Relaxed structures: Cmcm ZrTe5(010) on P-6m2 WC(10-11)

1 cell of ZrTe5(010) on 5 of WC(10-11), with [100] along [11-2-3]; the film is strained by +4.4% and −4.1% in the plane and +0.0% along its normal. The learned potential PET-MAD placed the film on the substrate, for up to three pairs of terminations. DFT then relaxed up to 6 Å on each side of the interface, with the rest of the substrate held and the rest of the film rigid, and the same atoms of each slab alone.

The interface (35 C, 20 Te, 35 W and 4 Zr atoms), relaxed in r2SCAN+rVV10:
94
Lattice="-1.4525 3.7887 0 -13.0721 -3.7887 0 0 0 40.32" pbc="T T F"
C -13.075 -0.844 6.707
C -10.17 -0.844 6.707
C -7.265 -0.844 6.707
C -4.36 -0.844 6.707
C -2.908 2.945 6.707
W -11.618 -2.392 6.993
W -8.713 -2.392 6.993
W -7.26 1.397 6.993
W -4.355 1.397 6.993
W -1.45 1.397 6.993
C -13.073 -2.931 8.549
C -10.168 -2.931 8.549
C -8.715 0.858 8.549
C -5.81 0.858 8.549
C -2.905 0.858 8.549
W -13.073 -0.765 8.841
W -10.168 -0.765 8.841
W -7.263 -0.765 8.841
W -4.358 -0.765 8.841
W -2.906 3.023 8.841
C -11.621 -1.276 10.444
C -8.716 -1.276 10.444
C -5.811 -1.276 10.444
C -4.359 2.512 10.444
C -1.454 2.513 10.444
W -13.072 -2.887 10.748
W -10.167 -2.887 10.748
W -8.715 0.901 10.748
W -5.81 0.901 10.748
W -2.905 0.901 10.748
C -13.072 0.393 12.327
C -10.167 0.393 12.327
C -7.262 0.393 12.327
C -4.357 0.393 12.327
C -1.453 0.393 12.327
W -11.62 -1.223 12.641
W -8.715 -1.223 12.641
W -5.81 -1.223 12.641
W -4.357 2.566 12.641
W -1.453 2.566 12.641
C -13.073 -1.723 14.221
C -10.17 -1.72 14.204
C -7.262 -1.728 14.202
C -5.808 2.061 14.203
C -2.899 2.063 14.215
W -11.625 -3.339 14.525
W -7.261 0.442 14.513
W -4.355 0.445 14.514
W -1.445 0.445 14.525
W -10.17 0.452 14.512
C -5.817 -0.059 16.079
C -11.63 -0.035 16.092
C -8.704 -0.036 16.094
C -2.893 -0.042 16.093
C -1.448 3.746 16.127
W -13.071 -1.673 16.435
W -10.173 -1.656 16.387
W -7.26 -1.683 16.407
W -5.807 2.102 16.391
W -2.891 2.113 16.423
C -8.71 -2.17 17.926
C -11.595 -2.106 17.936
C -7.255 1.618 17.909
C -4.368 1.577 17.918
C -1.448 1.61 17.96
W -8.757 0.006 18.242
W -5.755 -0.016 18.228
W -2.976 -0.011 18.203
W -11.568 0.067 18.227
W -13.072 -3.77 18.303
Te -7.219 -0.517 20.455
Te -3.12 3.045 20.535
Te -12.888 0.171 20.668
Zr -0.75 1.574 22.058
Te -9.859 0.584 22.632
Te -5.898 2.048 22.676
Te -3.068 0.537 23.76
Te -11.597 -1.253 23.895
Te -1.634 3.458 24.278
Zr -7.949 1.358 24.561
Te -8.538 -0.978 26.107
Te -5.928 -0.092 26.108
Te -12.468 -1.98 28.171
Te -2.003 0.912 28.172
Te -7.972 1.356 29.591
Zr -1.424 3.254 29.845
Te -9.669 -1.156 30.21
Te -4.79 0.099 30.209
Te -12.032 0.075 31.423
Te -3.889 2.653 31.431
Zr -7.232 -0.533 31.82
Te -0.706 1.357 32.069
Te -9.259 0.904 33.497
Te -6.661 1.817 33.501

The strained slab of Cmcm ZrTe5(010) alone (20 Te and 4 Zr atoms), relaxed in r2SCAN+rVV10:
24
Lattice="-1.4525 3.7887 0 -13.0721 -3.7887 0 0 0 25.92" pbc="T T F"
Te -13.14 0.138 6.621
Te -2.651 2.992 6.619
Te -7.178 -0.332 8.011
Zr -0.635 1.564 8.308
Te -10.349 0.924 8.681
Te -5.447 2.202 8.675
Te -11.244 -1.597 9.867
Te -3.099 0.934 9.86
Zr -7.897 1.565 10.235
Te -1.368 3.457 10.526
Te -8.476 -0.773 11.924
Te -5.866 0.114 11.925
Te -12.405 -1.775 13.988
Te -1.941 1.117 13.99
Te -7.91 1.561 15.409
Zr -1.361 3.459 15.663
Te -9.607 -0.951 16.027
Te -4.727 0.304 16.026
Te -11.97 0.28 17.24
Te -3.826 2.858 17.248
Zr -7.17 -0.328 17.637
Te -0.644 1.562 17.887
Te -9.196 1.109 19.315
Te -6.598 2.022 19.319
